Relaxed structures from a DFT study of one Ne atom in amorphous Nb2O5

They can include metastable forms, forms that only their symmetry keeps from distorting, and reference structures, such as a clean host or a free molecule. Many lattices were held, and may come from another functional. Learned potentials proposed many of the starting structures, and made any amorphous part.

A cell of the film with one added Ne (30 Nb, 1 Ne and 75 O atoms), relaxed in r2SCAN+rVV10:
106
Lattice="11.7496 0.6329 -0.6674 0.645 11.8443 -0.1247 -0.666 -0.1258 11.2873" pbc="T T T"
O 1.823 0.985 0.168
Nb 10.323 3.911 0.155
O 3.12 9.555 0.232
Nb 5.353 5.574 0.387
Nb 11.416 10.809 0.427
Nb 6.347 12.006 0.429
O 4.503 1.611 0.552
O 11.191 2.21 0.644
O 11.748 6.792 0.582
O 8.974 5.107 0.793
O 8.006 10.642 0.894
O 3.892 4.344 1.022
O 4.382 6.935 1.245
Nb 8.546 8.789 1.182
O 10.526 9.322 1.22
Nb 3.023 8.244 1.446
O 6.58 4.903 1.531
O 7.24 7.576 1.648
O 5.402 10.938 1.62
Nb 3.641 2.713 1.834
O 1.222 10.899 1.918
O 10.327 11.966 1.936
Nb 1.027 0.912 1.996
O 11.04 4.267 1.99
O 6.767 1.044 2.108
O 1.796 2.954 2.089
O 9.597 7.295 2.32
Nb 8.146 5.895 2.366
Nb 11.639 7.613 2.373
O 1.4 8.017 2.426
Nb 8.668 11.704 2.577
O 2.984 0.706 2.693
O 3.886 9.165 2.884
O 8.368 9.804 3.228
Nb 4.402 10.909 3.308
O 4.684 2.902 3.358
O 8.952 4.904 3.727
O 0.6 1.525 3.791
O 6.767 6.272 3.793
Nb 0.575 3.421 3.948
O 0.585 5.546 3.862
O 11.484 8.702 4.04
O 5.96 10.762 4.258
O 8.569 12.06 4.486
O 2.444 3.775 4.661
O 2.944 10.874 4.688
O 11.252 4.021 4.829
Nb 7.663 9.99 5.075
Nb 4.133 3.244 5.193
Nb 9.479 4.244 5.508
O 5.219 4.779 5.483
Nb 6.242 6.374 5.546
O 7.108 8.358 5.486
O 3.606 1.383 5.601
O 8.727 2.588 5.615
O 5.968 2.286 5.806
O 4.658 7.411 5.763
Nb 11.2 9.237 5.804
O 9.51 9.936 5.86
O 8.124 5.741 6.137
Nb 7.345 1.251 6.174
O 10.515 7.407 6.233
O 0.547 10.2 6.315
Nb 2.412 10.555 6.407
O 7.146 11.251 6.502
Ne 1.027 5.238 6.803
O 2.888 8.794 6.766
O 3.626 3.283 7.204
O 10.139 4.749 7.183
O 4.254 11.039 7.23
O 1.534 0.494 7.437
Nb 3.388 1.248 7.477
Nb 9.457 6.588 7.508
O 5.944 6.5 7.683
Nb 4.172 7.582 7.651
O 7.93 1.442 7.936
O 3.35 5.86 7.949
O 8.247 7.977 7.913
O 0.394 8.383 8.243
O 5.022 0.961 8.308
O 5.589 8.883 8.335
Nb 6.006 10.784 8.373
O 11.102 1.904 8.638
Nb 3.017 4.211 8.854
O 10.723 7.001 8.97
O 7.695 11.033 9.022
O 2.405 2.173 9.062
O 8.241 5.741 9.128
Nb 7.06 7.084 9.214
O 3.086 8.124 9.217
O 1.666 10.651 9.203
Nb 0.967 0.772 9.56
Nb 1.441 8.852 9.729
Nb 7.872 1.001 9.797
O 1.486 4.714 9.787
O 4.372 4.27 10.048
O 5.215 10.986 10.109
O 11.588 9.86 10.326
O 8.539 2.713 10.356
O 10.935 4.516 10.355
O 5.616 6.538 10.426
O 9.823 11.808 10.524
O 7.825 8.225 10.684
O 6.38 1.141 10.801
Nb 0.096 5.658 10.86
O 1.357 7.114 11.106

A cell of the film with one added Ne (30 Nb, 1 Ne and 75 O atoms), relaxed in r2SCAN+rVV10:
106
Lattice="11.7496 0.6329 -0.6674 0.645 11.8443 -0.1247 -0.666 -0.1258 11.2873" pbc="T T T"
O 1.807 1.03 0.188
Nb 10.307 3.935 0.17
O 3.103 9.586 0.248
Nb 5.334 5.609 0.377
Nb 11.406 10.837 0.438
Nb 6.328 12.031 0.437
O 4.49 1.64 0.557
O 11.731 6.815 0.593
O 11.175 2.24 0.663
O 8.951 5.128 0.803
O 7.984 10.667 0.904
O 3.866 4.381 1.01
O 4.379 6.989 1.207
Nb 8.526 8.814 1.182
O 10.504 9.35 1.223
O 6.553 4.933 1.53
Nb 3.006 8.276 1.458
O 5.378 10.964 1.625
O 7.22 7.603 1.654
Nb 3.62 2.751 1.829
O 1.206 10.936 1.934
O 10.308 11.993 1.941
Nb 1.011 0.948 2.025
O 11.021 4.301 2.007
O 6.744 1.065 2.124
O 1.782 2.995 2.112
O 9.576 7.319 2.322
Nb 8.12 5.919 2.367
Nb 11.615 7.646 2.374
O 1.367 8.062 2.422
Nb 8.651 11.728 2.586
O 2.969 0.739 2.708
O 3.869 9.19 2.897
O 8.352 9.828 3.236
Nb 4.387 10.938 3.317
O 4.653 2.953 3.357
Ne 3.341 6.207 3.634
O 8.924 4.928 3.733
O 0.579 1.569 3.811
O 6.733 6.29 3.795
O 0.576 5.585 3.866
Nb 0.556 3.47 3.972
O 11.459 8.73 4.043
O 5.946 10.793 4.264
O 8.567 12.078 4.498
O 2.42 3.788 4.701
O 2.926 10.9 4.697
O 11.244 4.095 4.861
Nb 7.65 10.013 5.082
Nb 4.12 3.262 5.204
Nb 9.456 4.278 5.516
O 5.203 4.801 5.498
O 7.089 8.381 5.484
O 3.602 1.4 5.612
O 8.719 2.615 5.616
Nb 6.228 6.396 5.551
O 5.96 2.306 5.802
O 4.653 7.447 5.772
Nb 11.189 9.246 5.814
O 9.496 9.935 5.871
O 8.11 5.778 6.138
Nb 7.337 1.275 6.18
O 10.55 7.403 6.252
O 0.535 10.213 6.324
Nb 2.396 10.582 6.416
O 7.136 11.274 6.509
O 2.876 8.821 6.78
O 3.623 3.299 7.214
O 10.097 4.766 7.207
O 4.245 11.059 7.237
O 1.523 0.513 7.45
Nb 3.379 1.268 7.488
Nb 9.453 6.612 7.521
O 5.902 6.506 7.699
Nb 4.14 7.589 7.652
O 7.915 1.47 7.944
O 3.254 5.881 7.887
O 8.23 7.999 7.895
O 5.008 0.982 8.321
O 0.381 8.415 8.262
O 5.575 8.899 8.342
Nb 5.99 10.798 8.381
O 11.09 1.92 8.652
Nb 2.974 4.243 8.836
O 10.691 7.044 8.996
O 7.68 11.057 9.029
O 2.384 2.203 9.066
O 8.225 5.778 9.128
Nb 7.04 7.12 9.206
O 3.074 8.13 9.233
O 1.667 10.677 9.223
Nb 0.957 0.798 9.581
Nb 1.431 8.877 9.74
Nb 7.858 1.024 9.806
O 1.438 4.739 9.767
O 4.331 4.334 10.022
O 5.2 11.007 10.118
O 11.58 9.892 10.338
O 8.526 2.734 10.368
O 10.915 4.544 10.368
O 5.617 6.564 10.43
O 9.81 11.832 10.533
O 7.805 8.255 10.683
O 6.368 1.161 10.814
Nb 0.075 5.687 10.868
O 1.337 7.138 11.116

A cell of the film with one added Ne (30 Nb, 1 Ne and 75 O atoms), relaxed in r2SCAN+rVV10:
106
Lattice="11.7496 0.6329 -0.6674 0.645 11.8443 -0.1247 -0.666 -0.1258 11.2873" pbc="T T T"
O 1.842 0.96 0.161
Nb 10.347 3.874 0.157
O 3.159 9.514 0.234
Nb 5.367 5.56 0.367
Nb 11.446 10.786 0.424
Nb 6.364 11.97 0.415
O 4.524 1.576 0.529
O 11.774 6.756 0.585
O 11.212 2.178 0.651
O 8.996 5.072 0.787
O 8.024 10.614 0.887
O 3.915 4.314 0.979
Nb 8.567 8.764 1.164
O 10.547 9.297 1.205
O 4.402 6.901 1.258
O 6.599 4.878 1.498
Nb 3.048 8.214 1.457
O 7.259 7.553 1.635
O 5.421 10.903 1.609
Nb 3.664 2.689 1.807
O 1.246 10.882 1.925
O 10.339 11.938 1.926
Nb 1.059 0.893 1.995
O 11.065 4.242 1.991
O 6.777 1.011 2.104
O 1.828 2.939 2.071
Nb 8.161 5.871 2.347
O 9.615 7.27 2.3
Nb 11.655 7.592 2.365
O 1.413 8.002 2.423
Nb 8.682 11.676 2.572
O 3.015 0.682 2.682
O 3.913 9.135 2.888
O 8.39 9.776 3.22
O 4.692 2.889 3.34
Nb 4.428 10.886 3.302
O 8.979 4.897 3.715
O 0.656 1.525 3.784
O 6.772 6.229 3.77
O 0.61 5.532 3.86
Nb 0.594 3.418 3.961
O 11.487 8.667 4.036
O 5.987 10.745 4.249
O 8.596 12.031 4.486
O 2.462 3.767 4.666
O 2.958 10.841 4.674
Ne 10.677 1.066 4.768
O 11.275 4.019 4.843
Nb 7.689 9.954 5.068
Nb 4.148 3.21 5.179
Nb 9.484 4.242 5.503
O 5.257 4.727 5.478
Nb 6.259 6.336 5.525
O 7.116 8.325 5.463
O 3.6 1.353 5.586
O 8.679 2.615 5.608
O 4.675 7.361 5.738
O 5.958 2.222 5.795
Nb 11.223 9.167 5.812
O 9.535 9.876 5.858
O 8.148 5.737 6.122
Nb 7.354 1.218 6.167
O 10.585 7.333 6.251
O 0.597 10.107 6.337
Nb 2.447 10.518 6.399
O 7.17 11.208 6.497
O 2.934 8.758 6.761
O 3.654 3.244 7.194
O 10.126 4.709 7.2
O 4.284 11.003 7.211
O 1.555 0.45 7.429
Nb 3.409 1.215 7.466
Nb 9.479 6.553 7.524
Nb 4.173 7.518 7.63
O 5.934 6.449 7.675
O 7.952 1.405 7.926
O 3.276 5.819 7.857
O 8.26 7.948 7.883
O 5.04 0.924 8.298
O 0.421 8.334 8.265
O 5.612 8.84 8.322
Nb 6.027 10.739 8.362
O 11.121 1.843 8.624
Nb 3.005 4.187 8.818
O 2.414 2.144 9.044
O 10.715 6.99 8.999
O 7.713 10.996 9.015
O 8.241 5.73 9.116
Nb 7.059 7.078 9.191
O 3.118 8.058 9.216
O 1.715 10.609 9.204
Nb 0.991 0.729 9.553
O 1.467 4.684 9.745
Nb 1.479 8.81 9.73
Nb 7.896 0.966 9.789
O 4.365 4.297 9.998
O 5.232 10.947 10.098
O 8.565 2.675 10.352
O 10.951 4.486 10.353
O 5.63 6.535 10.416
O 9.848 11.772 10.513
O 7.839 8.204 10.665
O 6.405 1.103 10.795
Nb 0.111 5.63 10.858
O -0.119 9.204 11
O 1.382 7.073 11.109

A cell of the film with one added Ne (30 Nb, 1 Ne and 75 O atoms), relaxed in r2SCAN+rVV10:
106
Lattice="11.1454 -0.0552 -0.0802 -0.0556 11.7971 -0.0985 -0.0822 -0.0988 11.8725" pbc="T T T"
Nb 3.676 3.132 -0.033
O 1.974 6.665 0.015
O 8.315 10.378 0.1
O 4.607 4.915 0.317
Nb 9.336 8.756 0.693
O 0.257 0.184 0.826
O 2.174 2.288 0.838
Nb 3.636 6.839 0.784
O 5.494 10.499 0.781
O 2.797 11.34 1.148
O 7.545 4.717 1.218
O 9.475 6.9 1.278
O 3.539 8.595 1.356
O 4.881 2.853 1.575
O 0.291 5.178 1.645
Nb 5.878 4.78 1.792
O 7.708 8.601 1.921
O 5.456 6.655 2.043
O 10.27 9.81 2.041
Nb 3.943 10.327 2.143
O 2.91 5.59 2.257
O 9.359 0.801 2.606
O 9.517 3.62 2.633
Nb 9.339 5.555 2.568
Nb 10.731 11.555 2.557
O 7.05 2.048 2.937
O 4.839 0.186 3.028
O 1.307 7.753 3.039
O 1.127 1.07 3.187
Nb 6.643 7.955 3.225
Nb 5.184 1.931 3.353
Nb 1.46 5.821 3.419
O 5.212 9.147 3.365
O 7.73 6.114 3.514
O 5.637 4.195 3.635
O 2.661 10.027 3.587
Nb 8.7 2.429 3.804
O 10.57 6.015 3.81
O 3.432 2.446 4.063
O 1.195 4.05 4.216
Nb 1.638 2.267 4.469
O 10.679 11.269 4.533
Nb 2.135 8.479 4.582
O 7.913 3.691 4.899
O 2.403 6.55 4.893
O 5.655 6.839 4.948
O 7.292 8.699 4.859
O 10.424 2.104 5
O 8.216 0.774 5.095
Nb 6.47 5.129 5.178
O 5.717 1.649 5.251
O 3.76 8.74 5.717
O 0.68 8.826 5.704
Nb 5.625 8.734 5.903
Nb 9.977 0.541 5.999
O 1.731 1.421 6.163
O 5.927 10.696 6.223
O 5.231 4.367 6.315
Nb 6.653 0.607 6.442
Ne 11.04 5.322 6.594
O 7.665 5.618 6.639
O 9.861 10.467 6.923
O 8.399 0.618 7.429
Nb 0.257 9.413 7.465
O 5.946 8.104 7.562
O 10.877 1.048 7.703
O 1.688 10.528 7.75
O 3.197 3.008 7.799
O 5.869 1.346 8.025
Nb 1.858 1.74 8.074
Nb 4.785 4.134 8.21
Nb 8.115 5.389 8.427
O 9.295 6.801 8.539
O 0.575 7.927 8.497
O 0.789 3.272 8.579
O 6.581 4.013 8.551
O 4.362 5.818 8.649
O 3.344 0.56 8.659
Nb 9.171 11.29 8.782
O 9.238 3.836 8.864
O 3.731 8.671 8.971
O 10.345 9.779 9.214
Nb 3.101 10.376 9.172
O 7.597 10.682 9.284
Nb 10.475 2.576 9.525
O 6.875 6.356 9.529
Nb 5.371 7.505 9.471
Nb 5.119 1.111 9.783
O 4.853 10.949 9.819
O 9.523 0.955 10.021
Nb 10.382 7.794 9.969
O 1.156 1.257 10.053
O 4.646 3.029 10.054
O 6.202 8.867 10.423
O 10.807 5.975 10.508
O 2.072 10.565 10.631
O 8.708 8.022 10.789
O 6.51 0.751 10.952
O 2.267 4.12 11.053
O 4.465 7.051 11.056
O 10.796 3.324 11.173
Nb 6.55 10.567 11.229
O 3.726 1.148 11.252
O 10.977 8.508 11.62
Nb 0.69 5.013 11.737
Nb 1.702 0.52 11.797

A cell of the film with one added Ne (30 Nb, 1 Ne and 75 O atoms), relaxed in r2SCAN+rVV10:
106
Lattice="11.1454 -0.0552 -0.0802 -0.0556 11.7971 -0.0985 -0.0822 -0.0988 11.8725" pbc="T T T"
Nb 3.687 3.131 -0.027
O 1.985 6.666 0.016
O 8.327 10.379 0.105
O 4.622 4.915 0.318
Nb 9.347 8.756 0.702
O 0.268 0.183 0.831
O 2.186 2.287 0.845
Nb 3.648 6.839 0.784
O 5.505 10.495 0.786
O 7.559 4.719 1.224
O 2.809 11.338 1.154
O 9.49 6.905 1.294
O 3.548 8.592 1.363
O 4.893 2.854 1.579
O 0.301 5.18 1.654
Nb 5.89 4.78 1.793
O 7.715 8.602 1.923
O 5.466 6.654 2.047
O 10.28 9.811 2.048
Nb 3.955 10.325 2.147
O 2.919 5.588 2.255
O 9.371 0.801 2.612
O 9.529 3.619 2.639
Nb 9.353 5.555 2.58
Nb 10.743 11.556 2.563
O 7.061 2.048 2.941
O 4.85 0.185 3.033
O 1.308 7.752 3.049
O 1.137 1.073 3.191
Nb 6.654 7.954 3.229
Nb 5.196 1.93 3.357
Nb 1.475 5.822 3.422
O 5.22 9.145 3.373
O 7.741 6.117 3.52
O 5.65 4.197 3.638
O 2.67 10.026 3.591
Nb 8.711 2.429 3.809
O 10.582 6.007 3.826
O 3.445 2.444 4.067
O 1.213 4.053 4.224
Nb 1.65 2.269 4.474
O 10.692 11.269 4.538
Nb 2.148 8.479 4.587
O 7.925 3.692 4.903
O 2.432 6.553 4.887
O 7.303 8.701 4.86
O 10.437 2.104 5.004
O 5.666 6.84 4.954
O 8.229 0.774 5.1
Nb 6.481 5.129 5.183
O 5.73 1.648 5.255
O 3.771 8.745 5.725
O 0.697 8.818 5.719
Nb 5.636 8.735 5.906
Nb 9.991 0.541 6.005
O 1.744 1.423 6.168
O 5.941 10.696 6.227
O 5.243 4.367 6.32
Nb 6.666 0.607 6.446
O 7.679 5.619 6.643
Ne 0.276 5.487 6.821
O 9.879 10.47 6.931
O 8.412 0.617 7.433
Nb 0.273 9.413 7.477
O 5.959 8.105 7.565
O 10.889 1.053 7.707
O 3.211 3.008 7.802
O 1.7 10.533 7.757
O 5.882 1.345 8.031
Nb 1.872 1.74 8.08
Nb 4.801 4.134 8.216
Nb 8.133 5.393 8.43
O 9.315 6.802 8.539
O 0.6 7.936 8.52
O 0.807 3.271 8.591
O 6.596 4.014 8.555
O 3.358 0.56 8.666
O 4.378 5.818 8.654
Nb 9.182 11.29 8.789
O 9.255 3.839 8.865
O 3.746 8.672 8.976
O 10.352 9.778 9.222
Nb 3.114 10.375 9.179
O 7.608 10.685 9.29
Nb 10.488 2.577 9.531
O 6.893 6.357 9.534
Nb 5.388 7.506 9.474
Nb 5.132 1.111 9.789
O 4.865 10.949 9.828
O 9.535 0.957 10.027
Nb 10.399 7.794 9.981
O 1.167 1.253 10.06
O 4.659 3.028 10.059
O 6.218 8.867 10.427
O 10.816 5.973 10.517
O 2.085 10.562 10.639
O 8.723 8.02 10.798
O 6.522 0.751 10.96
O 2.278 4.12 11.061
O 4.478 7.054 11.059
O 10.808 3.324 11.18
Nb 6.562 10.566 11.235
O 3.739 1.147 11.259
O 10.992 8.51 11.629
Nb 0.702 5.012 11.745
Nb 1.714 0.519 11.804

A cell of the film with one added Ne (30 Nb, 1 Ne and 75 O atoms), relaxed in r2SCAN+rVV10:
106
Lattice="11.1454 -0.0552 -0.0802 -0.0556 11.7971 -0.0985 -0.0822 -0.0988 11.8725" pbc="T T T"
Nb 3.678 3.133 -0.038
O 1.97 6.665 0.013
O 8.311 10.379 0.096
Ne 8.497 2.274 0.347
O 4.608 4.919 0.315
Nb 9.336 8.761 0.696
O 0.249 0.196 0.821
O 2.175 2.29 0.833
Nb 3.628 6.84 0.784
O 5.487 10.494 0.775
O 2.79 11.342 1.144
O 7.549 4.752 1.232
O 9.488 6.914 1.297
O 3.53 8.597 1.356
O 4.888 2.855 1.568
O 0.289 5.174 1.65
Nb 5.875 4.788 1.79
O 7.703 8.604 1.921
O 5.451 6.659 2.05
O 10.269 9.818 2.04
Nb 3.938 10.33 2.137
O 2.909 5.587 2.254
O 9.361 0.807 2.619
Nb 9.339 5.569 2.585
Nb 10.734 11.563 2.555
O 9.514 3.634 2.655
O 7.053 2.052 2.942
O 4.839 0.188 3.02
O 1.307 7.752 3.036
O 1.129 1.075 3.183
Nb 6.638 7.962 3.227
Nb 5.189 1.932 3.346
Nb 1.463 5.821 3.423
O 5.205 9.151 3.363
O 7.736 6.129 3.534
O 5.639 4.202 3.632
O 2.656 10.034 3.583
Nb 8.701 2.436 3.82
O 10.578 6.017 3.826
O 3.436 2.453 4.054
O 1.198 4.053 4.226
Nb 1.646 2.269 4.466
O 10.685 11.266 4.531
Nb 2.133 8.484 4.576
O 7.903 3.689 4.916
O 2.412 6.555 4.888
O 5.647 6.844 4.949
O 7.283 8.708 4.861
O 10.422 2.1 5.003
O 8.213 0.771 5.094
O 5.713 1.647 5.247
Nb 6.463 5.135 5.181
O 3.754 8.748 5.718
O 0.677 8.822 5.7
Nb 5.618 8.737 5.906
Nb 9.976 0.531 5.996
O 1.743 1.415 6.154
O 5.921 10.698 6.226
O 5.223 4.37 6.314
Nb 6.65 0.608 6.44
O 7.657 5.625 6.641
O 9.857 10.459 6.919
O 8.397 0.612 7.427
Nb 0.253 9.401 7.463
O 5.937 8.104 7.565
O 10.883 1.042 7.69
O 1.682 10.518 7.747
O 3.203 2.998 7.801
O 5.863 1.349 8.02
Nb 1.86 1.733 8.065
Nb 4.788 4.127 8.211
Nb 8.116 5.387 8.425
O 6.584 4.006 8.546
O 9.301 6.793 8.536
O 0.577 7.92 8.501
O 0.788 3.269 8.556
O 3.342 0.547 8.652
O 4.362 5.809 8.655
Nb 9.165 11.278 8.775
O 9.237 3.83 8.858
O 3.72 8.657 8.977
O 10.339 9.768 9.209
Nb 3.093 10.363 9.172
O 7.591 10.673 9.28
Nb 10.48 2.572 9.509
O 6.875 6.349 9.531
Nb 5.368 7.496 9.471
Nb 5.105 1.101 9.774
O 4.844 10.936 9.814
O 9.535 0.945 10.004
O 1.159 1.259 10.043
Nb 10.383 7.79 9.975
O 4.652 3.025 10.055
O 6.203 8.858 10.421
O 10.799 5.973 10.522
O 2.062 10.565 10.63
O 8.708 8.014 10.794
O 6.498 0.736 10.937
O 2.272 4.123 11.053
O 4.465 7.051 11.06
O 3.72 1.145 11.245
O 10.811 3.32 11.156
Nb 6.544 10.557 11.223
O 10.977 8.517 11.62
Nb 0.689 5.007 11.742
Nb 1.698 0.523 11.792

A cell of the film with one added Ne (30 Nb, 1 Ne and 75 O atoms), relaxed in r2SCAN+rVV10:
106
Lattice="11.1454 -0.0552 -0.0802 -0.0556 11.7971 -0.0985 -0.0822 -0.0988 11.8725" pbc="T T T"
Nb 3.675 3.134 -0.038
O 1.97 6.668 0.034
O 8.32 10.377 0.086
O 4.614 4.917 0.306
Nb 9.346 8.753 0.686
O 0.255 0.188 0.823
O 2.174 2.292 0.836
Nb 3.635 6.838 0.791
O 5.501 10.507 0.763
O 2.8 11.346 1.148
O 7.555 4.728 1.228
O 9.493 6.906 1.292
O 3.544 8.599 1.348
O 4.88 2.857 1.571
O 0.299 5.176 1.661
Nb 5.881 4.779 1.783
O 7.711 8.6 1.912
O 5.464 6.653 2.043
O 10.272 9.815 2.034
Nb 3.965 10.332 2.123
O 2.924 5.581 2.261
O 9.353 0.807 2.6
O 9.524 3.627 2.644
Nb 9.357 5.563 2.584
Nb 10.726 11.562 2.551
O 7.051 2.063 2.928
O 4.856 0.19 3.016
O 1.331 7.752 3.031
O 1.117 1.08 3.184
Nb 6.65 7.958 3.22
O 5.215 9.145 3.34
Nb 5.184 1.935 3.35
Nb 1.48 5.823 3.433
O 7.753 6.129 3.531
O 5.641 4.204 3.63
O 2.687 10.044 3.577
Nb 8.697 2.432 3.801
O 10.592 6.017 3.827
O 3.433 2.435 4.064
O 1.209 4.052 4.234
Nb 1.637 2.265 4.474
O 10.672 11.273 4.525
Nb 2.172 8.495 4.561
O 7.288 8.726 4.848
O 7.911 3.693 4.901
O 2.427 6.558 4.893
O 10.425 2.108 5.002
O 5.67 6.845 4.951
O 8.217 0.776 5.091
O 5.722 1.648 5.245
Nb 6.471 5.128 5.18
O 3.782 8.748 5.718
O 0.736 8.885 5.678
Nb 5.642 8.731 5.915
Nb 9.978 0.544 5.994
Ne 9.506 7.572 5.971
O 1.719 1.407 6.163
O 5.935 10.695 6.229
O 5.212 4.371 6.303
Nb 6.655 0.607 6.441
O 7.643 5.589 6.667
O 9.856 10.464 6.911
O 8.401 0.621 7.427
Nb 0.249 9.407 7.443
O 5.965 8.095 7.573
O 10.875 1.032 7.709
O 3.165 3.016 7.785
O 1.671 10.522 7.774
O 5.858 1.337 8.017
Nb 1.837 1.733 8.077
Nb 4.746 4.137 8.191
O 0.523 7.897 8.447
O 6.541 3.985 8.547
Nb 8.074 5.341 8.459
O 0.764 3.267 8.582
O 4.338 5.823 8.635
O 9.266 6.743 8.583
O 3.331 0.566 8.659
Nb 9.176 11.284 8.775
O 9.202 3.798 8.897
O 3.725 8.671 8.967
O 10.338 9.765 9.205
Nb 3.097 10.376 9.174
O 7.597 10.678 9.269
Nb 5.362 7.497 9.475
Nb 10.47 2.565 9.552
O 6.843 6.321 9.564
Nb 5.113 1.113 9.778
O 4.854 10.952 9.806
O 9.529 0.934 10.033
O 4.617 3.027 10.04
Nb 10.361 7.78 9.953
O 1.151 1.258 10.058
O 6.2 8.864 10.415
O 10.819 5.976 10.516
O 2.075 10.565 10.638
O 8.697 8.012 10.791
O 6.513 0.754 10.936
O 2.264 4.127 11.056
O 4.449 7.053 11.053
O 10.792 3.321 11.194
Nb 6.561 10.567 11.21
O 3.731 1.146 11.258
O 10.972 8.503 11.604
Nb 0.691 5.013 11.75
Nb 1.706 0.52 11.803

A cell of the film with one added Ne (30 Nb, 1 Ne and 75 O atoms), relaxed in r2SCAN+rVV10:
106
Lattice="11.1454 -0.0552 -0.0802 -0.0556 11.7971 -0.0985 -0.0822 -0.0988 11.8725" pbc="T T T"
Nb 3.653 3.208 -0.002
O 8.308 10.399 0.029
O 1.992 6.747 0.156
O 4.611 4.955 0.337
Nb 9.246 8.726 0.589
O 0.275 0.173 0.838
O 5.594 10.731 0.779
O 2.148 2.359 0.863
Nb 3.55 6.866 1.106
O 9.404 6.852 1.183
O 3.836 8.737 1.225
O 2.891 11.464 1.185
O 7.531 4.747 1.28
Ne 1.356 9.43 1.314
O 4.897 2.846 1.573
O 0.305 5.238 1.669
Nb 5.859 4.75 1.815
O 7.667 8.556 1.906
O 10.122 9.8 1.979
Nb 4.067 10.395 2.096
O 2.949 5.226 2.241
O 5.432 6.623 2.201
Nb 10.662 11.518 2.503
O 9.366 0.864 2.583
Nb 9.419 5.656 2.604
O 9.543 3.737 2.775
O 2.24 7.526 2.794
O 7.085 2.126 2.912
O 4.969 0.177 3.118
O 1.137 0.905 3.232
Nb 6.672 7.944 3.283
Nb 5.22 1.942 3.375
Nb 1.53 5.672 3.45
O 5.297 9.164 3.402
O 7.853 6.137 3.613
O 2.788 9.997 3.558
O 5.649 4.191 3.678
O 10.768 6.279 3.706
Nb 8.697 2.455 3.84
O 3.425 2.404 3.996
O 1.158 3.943 4.184
Nb 1.653 2.157 4.454
Nb 2.432 8.42 4.545
O 10.6 11.162 4.471
O 10.443 2.018 5.005
O 7.888 3.647 4.994
O 2.242 6.452 4.992
O 5.695 6.832 5
O 7.364 8.658 4.96
O 8.181 0.76 5.063
O 5.727 1.683 5.267
Nb 6.451 5.101 5.25
O 0.854 8.859 5.483
O 3.844 8.662 5.78
Nb 9.947 0.437 5.936
Nb 5.758 8.699 6.031
O 1.787 1.427 6.171
O 5.099 4.401 6.321
O 5.936 10.683 6.259
Nb 6.648 0.603 6.451
O 7.554 5.529 6.766
O 9.789 10.32 6.838
Nb 0.247 9.33 7.234
O 8.41 0.58 7.403
O 10.956 0.764 7.612
O 5.99 8.091 7.686
O 1.712 10.347 7.728
O 2.984 3.103 7.88
O 5.792 1.323 7.991
Nb 1.708 1.738 8.108
Nb 4.59 4.192 8.193
O 0.324 7.797 8.193
O 0.494 3.215 8.544
O 6.387 3.961 8.549
Nb 7.906 5.286 8.598
O 9.153 6.671 8.615
O 3.204 0.593 8.676
O 4.233 5.878 8.682
Nb 9.229 11.234 8.736
O 3.672 8.657 9.091
O 9.022 3.788 9.153
O 10.408 9.749 9.159
Nb 3.048 10.381 9.184
O 7.645 10.643 9.239
Nb 10.38 2.607 9.74
O 6.732 6.266 9.716
Nb 5.219 7.469 9.693
Nb 5.049 1.169 9.761
Nb 10.252 7.785 9.818
O 4.814 11 9.769
O 9.531 0.903 10.008
O 4.534 3.079 10.049
O 1.097 1.35 10.122
O 10.915 6.034 10.421
O 6.104 8.911 10.503
O 8.596 8.039 10.682
O 2.045 10.64 10.652
O 6.508 0.829 10.828
O 2.233 4.199 11.052
O 4.398 7.037 11.244
Nb 6.558 10.634 11.155
O 3.714 1.206 11.28
O 10.757 3.395 11.338
O 10.841 8.451 11.528
Nb 0.708 5.114 11.749
Nb 1.73 0.575 11.845
